Relaxed structures from a DFT study of N on Te's site at the coherent twin boundary on (111) in CdTe (F-43m)

They can include metastable forms and reference structures, such as a clean host or a free molecule. Learned potentials proposed many of the starting structures, and made any amorphous part.

A guest at one site (Cd120NTe119, charge -1), relaxed in r2SCAN:
240
Lattice="13.9106 -8.0313 0 0 16.0625 0 0 0 37.8799" pbc="T T T"
Cd 6.96 -4.015 0.022
Cd 0.003 0.002 0.042
Cd 4.634 0.002 0.042
Cd 9.277 -0.004 0.022
Cd 2.319 4.012 0.042
Cd 11.587 4.016 0.022
Cd 0.003 8.036 0.022
Cd 4.635 8.036 0.022
Cd 9.271 8.028 0.022
Cd 11.608 -4.024 0.059
Cd 6.94 4.007 0.059
Cd 2.319 12.065 0.059
Te 6.966 -4.018 2.855
Te 11.631 -4.038 2.897
Te 0.004 0.002 2.877
Te 4.634 0.002 2.877
Te 9.282 -0.007 2.855
Te 2.319 4.012 2.877
Te 6.917 3.994 2.897
Te 11.582 4.013 2.855
Te 0.003 8.042 2.855
Te 4.635 8.042 2.855
Te 9.266 8.024 2.855
Te 2.319 12.092 2.897
Cd 9.285 -5.359 3.817
Cd 6.958 -1.34 3.817
Cd 11.603 -1.345 3.817
Cd 9.263 2.672 3.817
Cd 2.319 6.696 3.817
Cd 6.945 6.686 3.817
Cd 11.59 6.692 3.817
Cd 0.001 10.721 3.817
Cd 4.636 10.721 3.817
Cd 2.319 -1.292 3.915
Cd 0.04 2.654 3.915
Cd 4.597 2.654 3.915
Te 6.957 -1.339 6.642
Te 11.613 -1.345 6.649
Te 9.258 2.663 6.649
Te 13.907 2.698 6.649
Te 2.319 6.693 6.642
Te 6.935 6.686 6.649
Te 11.592 6.692 6.642
Te 4.642 10.729 6.649
Te 9.29 10.694 6.649
Te 2.319 -1.22 6.748
Te 0.103 2.618 6.747
Te 4.534 2.617 6.748
Cd 11.627 -6.687 7.615
Cd 4.615 -2.651 7.614
Cd 9.278 -2.679 7.581
Cd 6.921 1.345 7.614
Cd 11.593 1.338 7.599
Cd 0.012 5.321 7.614
Cd 4.626 5.321 7.614
Cd 9.27 5.352 7.581
Cd 2.319 9.374 7.581
Cd 6.956 9.37 7.599
Cd 0.024 13.412 7.614
Cd 2.318 1.339 8.216
Te 11.747 -6.67 10.444
Te 9.289 -2.686 10.422
Te 4.54 -2.556 10.444
N 2.319 1.338 10.406
Te 11.593 1.338 10.44
Te 6.802 1.361 10.444
Te 0.057 5.208 10.444
Te 4.58 5.209 10.444
Te 9.259 5.345 10.422
Te 2.319 9.387 10.422
Te 6.955 9.369 10.44
Te 0.097 13.507 10.444
Cd 2.318 -0.729 11.128
Cd 0.529 2.372 11.129
Cd 4.109 2.372 11.128
Cd 9.355 -5.393 11.323
Cd 11.665 -1.391 11.323
Cd 6.946 -1.334 11.308
Cd 9.192 2.639 11.323
Cd 6.882 6.64 11.323
Cd 2.318 6.682 11.308
Cd 11.601 6.698 11.308
Cd 0.009 10.798 11.323
Cd 4.629 10.797 11.323
Te 2.319 -1.274 14.026
Te 0.056 2.644 14.027
Te 4.581 2.644 14.026
Te 6.944 -1.333 14.172
Te 11.609 -1.346 14.172
Te 9.259 2.666 14.172
Te 13.909 2.694 14.172
Te 2.319 6.679 14.172
Te 6.939 6.685 14.172
Te 11.604 6.699 14.172
Te 4.639 10.726 14.173
Te 9.288 10.697 14.172
Cd 11.664 -4.058 15.025
Cd 6.883 3.973 15.025
Cd 2.318 12.13 15.025
Cd 6.97 -4.006 15.1
Cd 0.037 0.021 15.088
Cd 4.6 0.021 15.088
Cd 9.272 -0.019 15.1
Cd 2.319 3.972 15.088
Cd 11.577 4.025 15.1
Cd 0.016 8.038 15.1
Cd 4.621 8.038 15.1
Cd 9.275 8.013 15.1
Te 11.614 -4.029 17.9
Te 0.003 0.001 17.942
Te 4.634 0.001 17.942
Te 2.319 4.011 17.942
Te 6.934 4.002 17.9
Te 2.318 12.071 17.9
Te 6.962 -4.017 17.955
Te 9.278 -0.006 17.955
Te 11.586 4.014 17.955
Te 0.003 8.037 17.955
Te 4.634 8.037 17.955
Te 9.27 8.025 17.955
Cd 11.595 -6.692 18.882
Cd 4.634 -2.676 18.882
Cd 9.3 -2.693 18.872
Cd 2.318 1.338 18.893
Cd 6.953 1.339 18.882
Cd 11.592 1.338 18.896
Cd 9.248 5.338 18.872
Cd 0 5.351 18.882
Cd 4.637 5.351 18.882
Cd 2.318 9.399 18.872
Cd 6.955 9.369 18.896
Cd 0.002 13.386 18.882
Te 11.592 -6.693 21.737
Te 4.636 -2.678 21.737
Te 9.282 -2.683 21.73
Te 2.318 1.338 21.746
Te 6.955 1.338 21.737
Te 11.592 1.338 21.749
Te 9.265 5.349 21.73
Te 0 5.353 21.737
Te 4.637 5.353 21.737
Te 2.318 9.379 21.73
Te 6.955 9.369 21.75
Te 0.001 13.385 21.737
Cd 9.276 -5.355 22.691
Cd 2.318 -1.34 22.69
Cd 6.961 -1.342 22.677
Cd 11.593 -1.341 22.691
Cd -0.001 2.677 22.69
Cd 4.637 2.677 22.69
Cd 9.271 2.676 22.691
Cd 2.318 6.699 22.677
Cd 6.954 6.69 22.691
Cd 11.586 6.689 22.677
Cd 0.001 10.71 22.691
Cd 4.636 10.71 22.691
Te 9.274 -5.355 25.541
Te 2.318 -1.339 25.54
Te 6.957 -1.34 25.53
Te 11.593 -1.339 25.541
Te 0 2.677 25.54
Te 4.636 2.677 25.54
Te 9.273 2.676 25.541
Te 2.318 6.694 25.53
Te 6.955 6.692 25.541
Te 11.591 6.691 25.53
Te 0 10.709 25.541
Te 4.636 10.709 25.541
Cd 6.956 -4.014 26.496
Cd 11.593 -4.016 26.497
Cd 4.64 -0.002 26.495
Cd 9.272 -0.002 26.496
Cd 2.318 4.019 26.495
Cd 6.954 4.015 26.498
Cd 11.591 4.017 26.496
Cd 0.002 8.03 26.496
Cd 4.635 8.03 26.496
Cd 9.275 8.029 26.496
Cd 13.907 8.029 26.495
Cd 2.318 12.047 26.498
Te 6.956 -4.014 29.348
Te 11.593 -4.016 29.348
Te 4.639 -0.001 29.348
Te 9.273 -0.001 29.348
Te 2.318 4.018 29.348
Te 6.954 4.015 29.348
Te 11.591 4.017 29.348
Te 0.001 8.032 29.348
Te 4.636 8.032 29.348
Te 9.274 8.03 29.348
Te 13.908 8.03 29.348
Te 2.318 12.048 29.348
Cd 9.274 -5.354 30.304
Cd 2.318 -1.337 30.305
Cd 6.956 -1.339 30.312
Cd 11.593 -1.339 30.304
Cd 0.001 2.677 30.305
Cd 4.636 2.677 30.305
Cd 9.273 2.677 30.304
Cd 2.319 6.694 30.312
Cd 6.955 6.693 30.304
Cd 11.591 6.692 30.312
Cd 0 10.709 30.304
Cd 4.637 10.709 30.304
Te 9.276 -5.355 33.146
Te 2.318 -1.337 33.147
Te 11.594 -1.34 33.146
Te 0 2.677 33.147
Te 4.636 2.677 33.148
Te 9.271 2.676 33.146
Te 6.953 6.692 33.146
Te 0 10.712 33.146
Te 4.637 10.712 33.146
Te 6.959 -1.34 33.154
Te 2.318 6.697 33.154
Te 11.588 6.691 33.154
Cd 11.594 -6.692 34.113
Cd 4.636 -2.675 34.113
Cd 9.28 -2.68 34.114
Cd 2.318 1.339 34.11
Cd 6.954 1.339 34.113
Cd 11.592 1.339 34.101
Cd 0.001 5.353 34.113
Cd 4.636 5.353 34.113
Cd 9.268 5.351 34.114
Cd 2.318 9.377 34.114
Cd 6.955 9.37 34.101
Cd 0.001 13.387 34.112
Te 2.319 1.339 36.948
Te 11.592 1.339 36.937
Te 6.955 9.37 36.937
Te 11.594 -6.694 36.952
Te 4.638 -2.674 36.951
Te 9.29 -2.686 36.953
Te 6.953 1.337 36.951
Te 9.257 5.345 36.953
Te 0.003 5.354 36.951
Te 4.634 5.354 36.951
Te 2.318 9.389 36.953
Te -0.001 13.389 36.951

A guest at one site (Cd120NTe119, charge -1), relaxed in r2SCAN:
240
Lattice="13.9106 -8.0313 0 0 16.0625 0 0 0 37.8799" pbc="T T T"
Cd 6.955 -4.004 0.031
Cd 11.601 -4.021 0.031
Cd 0 0.001 0.034
Cd 9.273 0.001 0.035
Cd 11.583 4.011 0.031
Cd 0.009 8.026 0.031
Cd 4.637 8.032 0.034
Cd 9.264 8.026 0.031
Cd 2.318 12.058 0.031
Cd 4.637 0.048 0.127
Cd 2.359 3.993 0.127
Cd 6.914 3.993 0.127
Te 6.957 -4.002 2.863
Te 11.603 -4.023 2.863
Te 0.017 0.01 2.858
Te 9.257 0.01 2.858
Te 11.582 4.008 2.863
Te 0.012 8.027 2.863
Te 4.637 8.012 2.858
Te 9.262 8.027 2.863
Te 2.317 12.06 2.863
Te 4.637 0.126 2.961
Te 2.428 3.953 2.961
Te 6.846 3.953 2.961
Cd 9.274 -5.354 3.815
Cd 2.359 -1.322 3.821
Cd 6.915 -1.322 3.821
Cd 11.578 -1.33 3.78
Cd 0.034 2.704 3.821
Cd 9.24 2.705 3.821
Cd 2.312 6.65 3.821
Cd 6.962 6.65 3.821
Cd 11.607 6.701 3.78
Cd 0 10.709 3.815
Cd 4.637 10.692 3.78
Cd 4.637 2.677 4.44
Te 11.582 -1.332 6.616
Te 2.367 -1.187 6.646
Te 6.907 -1.188 6.646
Te 0.155 2.643 6.646
Te 9.119 2.643 6.646
N 4.637 2.678 6.627
Te 2.425 6.576 6.646
Te 6.849 6.576 6.646
Te 11.603 6.699 6.616
Te 4.637 10.696 6.616
Te 9.274 -5.354 6.65
Te 0 10.709 6.65
Cd 2.847 1.644 7.351
Cd 6.427 1.643 7.351
Cd 4.638 4.745 7.35
Cd 11.673 -6.664 7.533
Cd 4.637 -2.657 7.495
Cd 9.209 -2.622 7.533
Cd 11.512 1.368 7.533
Cd 0.017 5.344 7.495
Cd 9.257 5.344 7.496
Cd 2.334 9.285 7.533
Cd 6.94 9.286 7.533
Cd 0.066 13.441 7.533
Te 2.384 1.376 10.259
Te 6.89 1.377 10.259
Te 4.637 5.278 10.259
Te 11.613 -6.681 10.389
Te 9.253 -2.665 10.389
Te 13.899 -2.67 10.364
Te 11.571 1.351 10.389
Te 9.285 5.361 10.364
Te 2.318 9.346 10.389
Te 6.955 9.346 10.389
Te 0.021 13.397 10.389
Te 4.637 13.372 10.364
Cd 9.274 -5.354 11.307
Cd 2.347 -1.276 11.262
Cd 6.927 -1.275 11.262
Cd 11.585 -1.335 11.312
Cd 0.069 2.67 11.262
Cd 9.205 2.67 11.262
Cd 2.359 6.637 11.262
Cd 6.914 6.636 11.262
Cd 11.599 6.697 11.312
Cd 0 10.708 11.306
Cd 4.637 10.7 11.312
Cd 4.637 2.677 11.39
Te 2.322 -1.324 14.131
Te 6.952 -1.324 14.131
Te 0.015 2.673 14.131
Te 9.259 2.673 14.131
Te 2.329 6.682 14.131
Te 6.945 6.682 14.131
Te 9.274 -5.354 14.161
Te 11.592 -1.339 14.165
Te 4.637 2.677 14.219
Te 11.592 6.693 14.165
Te 0 10.708 14.161
Te 4.637 10.708 14.165
Cd 6.956 -3.999 15.086
Cd 11.607 -4.025 15.086
Cd 0.007 0.004 15.097
Cd 4.637 -0.013 15.117
Cd 9.267 0.004 15.097
Cd 2.307 4.022 15.117
Cd 6.967 4.022 15.117
Cd 11.577 4.006 15.086
Cd 0.015 8.023 15.086
Cd 4.637 8.023 15.097
Cd 9.259 8.023 15.086
Cd 2.318 12.064 15.086
Te 6.955 -4.012 17.944
Te 11.596 -4.017 17.944
Te 11.589 4.014 17.944
Te 0.003 8.029 17.944
Te 9.27 8.029 17.945
Te 2.319 12.051 17.944
Te 0.001 0 17.951
Te 4.637 -0.005 17.968
Te 9.273 0 17.951
Te 2.314 4.018 17.968
Te 6.96 4.018 17.968
Te 4.637 8.03 17.951
Cd 9.276 -2.679 18.895
Cd 13.905 -2.674 18.909
Cd 2.317 1.338 18.907
Cd 6.957 1.338 18.907
Cd 11.595 1.337 18.895
Cd 4.637 5.356 18.906
Cd 9.279 5.357 18.909
Cd 13.908 5.352 18.895
Cd 2.318 9.373 18.895
Cd 6.956 9.373 18.895
Cd 11.589 9.369 18.895
Cd 4.637 13.379 18.909
Te 11.591 -6.693 21.747
Te 9.274 -2.678 21.747
Te 11.593 1.339 21.747
Te 2.318 9.371 21.747
Te 6.956 9.371 21.747
Te 0 13.385 21.747
Te 13.908 -2.675 21.758
Te 2.318 1.338 21.757
Te 6.956 1.338 21.757
Te 4.637 5.355 21.757
Te 9.276 5.356 21.758
Te 4.637 13.383 21.758
Cd 9.274 -5.354 22.704
Cd 13.908 -5.355 22.706
Cd 6.957 -1.34 22.706
Cd 11.588 -1.336 22.707
Cd 4.637 2.677 22.709
Cd 9.276 2.676 22.706
Cd 2.318 6.695 22.706
Cd 6.956 6.695 22.706
Cd 11.596 6.695 22.707
Cd 0 10.709 22.704
Cd 4.637 10.704 22.707
Cd 2.317 14.723 22.706
Te 9.274 -5.354 25.55
Te 2.317 -1.338 25.553
Te 6.957 -1.338 25.553
Te 11.591 -1.338 25.553
Te 0 2.675 25.553
Te 4.637 2.677 25.554
Te 9.274 2.675 25.553
Te 2.32 6.694 25.553
Te 6.954 6.694 25.553
Te 11.594 6.694 25.553
Te 0 10.708 25.55
Te 4.637 10.706 25.553
Cd 6.955 -4.016 26.513
Cd 11.593 -4.015 26.512
Cd 0 0 26.521
Cd 4.637 -0.001 26.513
Cd 9.274 0 26.521
Cd 2.317 4.016 26.513
Cd 6.957 4.016 26.513
Cd 11.592 4.016 26.512
Cd 0 8.031 26.513
Cd 4.637 8.032 26.521
Cd 9.274 8.031 26.512
Cd 2.319 12.047 26.512
Te 6.955 -4.013 29.36
Te 11.594 -4.016 29.36
Te 4.637 0 29.361
Te 9.277 -0.002 29.369
Te 2.318 4.016 29.361
Te 6.956 4.016 29.361
Te 11.59 4.015 29.36
Te 0.002 8.03 29.36
Te 4.637 8.036 29.369
Te 9.272 8.03 29.36
Te 13.907 8.029 29.369
Te 2.319 12.049 29.36
Cd 9.274 -5.354 30.316
Cd 2.319 -1.337 30.327
Cd 6.955 -1.337 30.327
Cd 11.598 -1.342 30.329
Cd 0.001 2.678 30.327
Cd 4.637 2.677 30.321
Cd 9.273 2.678 30.327
Cd 2.319 6.692 30.327
Cd 6.955 6.692 30.327
Cd 11.586 6.689 30.329
Cd 0 10.709 30.316
Cd 4.637 10.716 30.329
Te 9.274 -5.354 33.152
Te 2.318 -1.336 33.165
Te 6.956 -1.336 33.165
Te 11.608 -1.348 33.168
Te 0.002 2.676 33.165
Te 4.637 2.677 33.158
Te 9.272 2.676 33.165
Te 2.321 6.692 33.165
Te 6.953 6.692 33.165
Te 11.576 6.683 33.168
Te 0 10.709 33.152
Te 4.637 10.728 33.168
Cd 9.278 -2.677 34.116
Cd 2.322 1.341 34.133
Cd 6.952 1.341 34.133
Cd 11.594 1.335 34.116
Cd 4.637 5.35 34.133
Cd 13.906 5.355 34.116
Cd 2.321 9.374 34.116
Cd 6.953 9.374 34.116
Cd 11.59 9.366 34.116
Cd 4.637 -2.659 34.154
Cd 0.015 5.346 34.154
Cd 9.258 5.346 34.154
Te 9.283 -2.678 36.949
Te 11.598 1.331 36.949
Te 13.901 5.353 36.949
Te 2.322 9.379 36.949
Te 6.952 9.379 36.949
Te 11.586 9.363 36.949
Te 4.637 -2.632 36.992
Te 2.323 1.341 36.967
Te 6.951 1.341 36.967
Te 0.038 5.333 36.992
Te 4.637 5.35 36.967
Te 9.235 5.333 36.992

A guest at one site (Cd120NTe119, charge -1), relaxed in r2SCAN:
240
Lattice="13.9106 -8.0313 0 0 16.0625 0 0 0 37.8799" pbc="T T T"
Cd 6.956 -4.011 0.02
Cd 11.597 -4.018 0.02
Cd 0.001 0 0.015
Cd 4.638 -0.002 0.015
Cd 9.274 0 0.015
Cd 2.318 4.017 0.014
Cd 6.958 4.017 0.015
Cd 11.589 4.013 0.02
Cd 0.005 8.029 0.02
Cd 4.638 8.031 0.016
Cd 9.27 8.029 0.02
Cd 2.319 12.051 0.02
Te 6.957 -4.004 2.859
Te 11.602 -4.022 2.859
Te -0.001 -0.001 2.854
Te 4.638 -0.001 2.852
Te 9.277 -0.001 2.854
Te 2.318 4.017 2.852
Te 6.958 4.017 2.852
Te 11.584 4.01 2.859
Te 0.011 8.027 2.859
Te 4.638 8.034 2.854
Te 9.264 8.027 2.859
Te 2.318 12.058 2.859
Cd 9.275 -5.354 3.81
Cd 2.318 -1.326 3.835
Cd 6.958 -1.326 3.835
Cd 11.597 -1.34 3.813
Cd 0.011 2.67 3.835
Cd 4.638 2.678 3.807
Cd 9.265 2.67 3.835
Cd 2.33 6.688 3.835
Cd 6.945 6.688 3.835
Cd 11.589 6.691 3.812
Cd 0.001 10.709 3.81
Cd 4.638 10.713 3.813
Te 9.275 -5.354 6.645
Te 11.597 -1.34 6.645
Te 4.638 2.678 6.639
Te 11.59 6.691 6.645
Te 0.001 10.709 6.645
Te 4.638 10.713 6.645
Te 2.322 -1.31 6.67
Te 6.954 -1.31 6.67
Te 0.026 2.666 6.67
Te 9.25 2.666 6.67
Te 2.342 6.677 6.67
Te 6.933 6.677 6.67
Cd 11.6 -6.689 7.607
Cd 4.638 -2.672 7.617
Cd 9.269 -2.672 7.607
Cd 11.587 1.342 7.607
Cd 0.005 5.353 7.617
Cd 9.271 5.353 7.617
Cd 2.32 9.364 7.607
Cd 6.956 9.364 7.607
Cd 0.007 13.39 7.607
Cd 2.356 1.36 7.7
Cd 6.92 1.36 7.701
Cd 4.638 5.313 7.701
Te 11.602 -6.688 10.444
Te 4.637 -2.656 10.446
Te 9.266 -2.67 10.444
Te 11.583 1.343 10.444
Te 0.018 5.345 10.446
Te 9.257 5.345 10.446
Te 2.321 9.36 10.444
Te 6.954 9.36 10.444
Te 0.008 13.393 10.444
Te 2.424 1.4 10.538
Te 6.85 1.4 10.538
Te 4.637 5.232 10.538
Cd 9.274 -5.354 11.391
Cd 2.309 -1.297 11.404
Cd 6.965 -1.296 11.404
Cd 11.608 -1.347 11.373
Cd 0.032 2.649 11.404
Cd 9.243 2.649 11.404
Cd 2.36 6.681 11.405
Cd 6.915 6.681 11.404
Cd 11.577 6.684 11.373
Cd 0 10.709 11.391
Cd 4.637 10.727 11.373
Cd 4.637 2.677 12.004
Te 9.274 -5.354 14.225
Te 11.601 -1.343 14.209
Te 2.421 -1.221 14.228
Te 6.853 -1.221 14.228
Te 0.153 2.707 14.228
N 4.637 2.677 14.192
Te 9.12 2.707 14.228
Te 2.369 6.545 14.228
Te 6.904 6.545 14.228
Te 11.583 6.688 14.209
Te 0 10.709 14.225
Te 4.637 10.719 14.209
Cd 4.637 0.61 14.915
Cd 2.847 3.71 14.915
Cd 6.427 3.71 14.914
Cd 11.672 -4.049 15.108
Cd 6.945 -3.93 15.108
Cd 0.018 0.01 15.09
Cd 9.256 0.01 15.09
Cd 11.512 3.982 15.109
Cd 0.069 7.979 15.108
Cd 4.637 8.011 15.09
Cd 9.204 7.979 15.108
Cd 2.329 12.133 15.108
Te 4.637 0.065 17.813
Te 2.375 3.983 17.813
Te 6.898 3.983 17.813
Te 6.957 -3.999 17.959
Te 11.606 -4.027 17.959
Te 0.012 0.007 17.955
Te 9.261 0.007 17.955
Te 11.578 4.005 17.959
Te 0.016 8.024 17.959
Te 4.637 8.017 17.955
Te 9.257 8.024 17.959
Te 2.316 12.064 17.959
Cd 4.637 -2.595 18.811
Cd 0.071 5.312 18.811
Cd 9.201 5.312 18.81
Cd 9.288 -2.666 18.885
Cd 11.59 1.32 18.885
Cd 2.355 1.36 18.874
Cd 6.918 1.359 18.875
Cd 4.636 5.311 18.875
Cd 13.896 5.365 18.885
Cd 2.335 9.376 18.885
Cd 6.938 9.377 18.885
Cd 11.594 9.351 18.885
Te 4.637 -2.653 21.686
Te 9.28 -2.679 21.74
Te 2.321 1.339 21.728
Te 6.952 1.339 21.728
Te 11.595 1.332 21.74
Te 0.021 5.341 21.686
Te 4.637 5.349 21.728
Te 9.252 5.341 21.685
Te 13.904 5.353 21.74
Te 2.321 9.374 21.74
Te 6.952 9.374 21.74
Te 11.589 9.363 21.74
Cd 9.274 -5.355 22.681
Cd 11.618 -1.355 22.657
Cd 2.321 -1.338 22.668
Cd 6.953 -1.338 22.668
Cd 0.002 2.677 22.668
Cd 4.637 2.676 22.679
Cd 9.271 2.677 22.668
Cd 2.318 6.689 22.668
Cd 6.955 6.689 22.668
Cd 11.566 6.676 22.657
Cd 0 10.707 22.681
Cd 4.637 10.737 22.657
Te 9.273 -5.356 25.534
Te 2.319 -1.34 25.523
Te 6.954 -1.34 25.523
Te 11.6 -1.345 25.516
Te 0 2.676 25.523
Te 4.637 2.676 25.532
Te 9.273 2.676 25.523
Te 2.318 6.691 25.523
Te 6.955 6.691 25.523
Te 11.584 6.686 25.516
Te 0 10.707 25.534
Te 4.637 10.716 25.516
Cd 6.954 -4.015 26.481
Cd 11.594 -4.017 26.481
Cd 4.637 -0.002 26.481
Cd 9.279 -0.005 26.467
Cd 2.317 4.015 26.481
Cd 6.956 4.015 26.481
Cd 11.59 4.014 26.481
Cd 0.001 8.028 26.481
Cd 4.637 8.036 26.466
Cd 9.272 8.028 26.481
Cd 13.904 8.027 26.467
Cd 2.319 12.047 26.481
Te 6.955 -4.016 29.336
Te 11.593 -4.016 29.336
Te 4.637 -0.002 29.336
Te 9.275 -0.002 29.326
Te 2.318 4.015 29.336
Te 6.956 4.015 29.336
Te 11.592 4.015 29.336
Te 0 8.03 29.336
Te 4.637 8.032 29.325
Te 9.274 8.03 29.336
Te 13.909 8.03 29.326
Te 2.319 12.046 29.336
Cd 9.274 -5.355 30.288
Cd 2.316 -1.338 30.287
Cd 6.958 -1.338 30.287
Cd 11.591 -1.339 30.289
Cd 0 2.673 30.287
Cd 4.637 2.676 30.287
Cd 9.274 2.673 30.287
Cd 2.321 6.694 30.287
Cd 6.953 6.694 30.287
Cd 11.593 6.693 30.288
Cd 0 10.708 30.288
Cd 4.637 10.706 30.288
Te 9.274 -5.355 33.134
Te 2.317 -1.339 33.133
Te 6.957 -1.339 33.133
Te 11.592 -1.339 33.134
Te 0 2.675 33.133
Te 4.637 2.677 33.133
Te 9.275 2.675 33.133
Te 2.32 6.694 33.133
Te 6.955 6.694 33.133
Te 11.593 6.693 33.134
Te 0 10.708 33.134
Te 4.637 10.707 33.134
Cd 11.592 -6.693 34.094
Cd 4.637 -2.677 34.088
Cd 9.275 -2.678 34.094
Cd 2.319 1.338 34.091
Cd 6.956 1.338 34.091
Cd 11.593 1.338 34.094
Cd 0.001 5.354 34.088
Cd 4.637 5.354 34.092
Cd 9.274 5.354 34.088
Cd 2.318 9.37 34.094
Cd 6.956 9.37 34.094
Cd 0 13.384 34.094
Te 4.637 -2.678 36.931
Te 9.277 -2.678 36.937
Te 2.319 1.338 36.934
Te 6.956 1.339 36.934
Te 11.595 1.336 36.937
Te 0 5.354 36.931
Te 4.638 5.354 36.934
Te 9.275 5.354 36.931
Te 13.908 5.353 36.937
Te 2.32 9.373 36.937
Te 6.955 9.373 36.937
Te 11.59 9.368 36.937
